Relaxed point defects in Sc5Ni4Si6 (Immm)

Each is one defect in a periodic cell, named by the atoms that it adds and removes. Nearby atoms may have rearranged, and its site needn't be the most stable one. Unless it was free, the lattice is the bulk crystal's, which may come from another functional.

One interstitial H atom (HNi20Sc25Si30), relaxed in r2SCAN with the lattice free:
76
Lattice="0 8.9931 0.0011 -9.7439 -13.4889 6.5177 19.4877 0 0" pbc="T T T"
Si 0.003 4.493 1.178
Si 3.892 4.493 1.178
Si 7.792 4.494 1.179
Si 11.692 4.493 1.182
Si 15.591 4.494 1.179
Si -1.954 -1.204 2.014
Si 5.849 -1.204 2.014
Si 9.741 -1.211 2.01
Si 13.642 -1.211 2.01
Si -1.955 1.207 2.019
Si 1.948 1.193 2.021
Si 5.85 1.207 2.019
Si 9.738 1.193 2.005
Si 13.645 1.193 2.005
Si 1.948 -1.241 2.102
Ni -0.001 -2.408 2.233
Ni 3.896 -2.408 2.233
Ni 7.794 -2.411 2.239
Ni 11.692 -2.412 2.238
Ni 15.589 -2.411 2.239
Ni 0 2.401 2.234
Ni 3.895 2.401 2.234
Ni 7.798 2.406 2.242
Ni 11.692 2.391 2.205
Ni 15.585 2.406 2.242
Sc -1.948 -4.499 2.94
Sc 1.948 -4.498 2.944
Sc 5.844 -4.499 2.94
Sc 9.736 -4.491 2.945
Sc 13.647 -4.491 2.945
Sc -3.901 -0.003 3.567
Sc -0.009 0.002 3.568
Sc 3.904 0.002 3.568
Sc 7.796 -0.003 3.567
Sc 11.692 -0.001 3.563
Ni -5.852 -6.904 4.263
Ni -1.95 -6.907 4.268
Ni 1.948 -6.91 4.264
Ni 5.846 -6.907 4.268
Ni 9.748 -6.904 4.263
Ni -5.843 -2.087 4.271
Ni -1.948 -2.091 4.269
Ni 1.948 -2.105 4.307
Ni 5.843 -2.091 4.269
Ni 9.738 -2.087 4.271
Si 11.692 -5.727 4.42
Si -3.896 -5.703 4.494
Si -0.001 -5.707 4.493
Si 3.897 -5.707 4.493
Si 7.791 -5.703 4.494
Si -3.894 -3.291 4.493
Si -0.005 -3.3 4.499
Si 3.901 -3.3 4.499
Si 7.789 -3.291 4.493
Si 11.692 -3.274 4.469
Si -5.853 -8.992 5.329
Si -1.953 -8.995 5.331
Si 1.948 -8.997 5.329
Si 5.848 -8.995 5.331
Si 9.748 -8.992 5.329
H -7.796 -5.404 6.265
Sc -7.796 -10.56 6.515
Sc -3.903 -10.551 6.512
Sc -0.003 -10.557 6.514
Sc 3.899 -10.557 6.514
Sc 7.798 -10.551 6.512
Sc -7.796 -7.416 6.514
Sc -3.9 -7.431 6.515
Sc -0.001 -7.437 6.511
Sc 3.896 -7.437 6.511
Sc 7.796 -7.431 6.515
Sc -5.839 -4.503 6.511
Sc -1.945 -4.506 6.512
Sc 1.948 -4.504 6.511
Sc 5.84 -4.506 6.512
Sc 9.734 -4.503 6.511
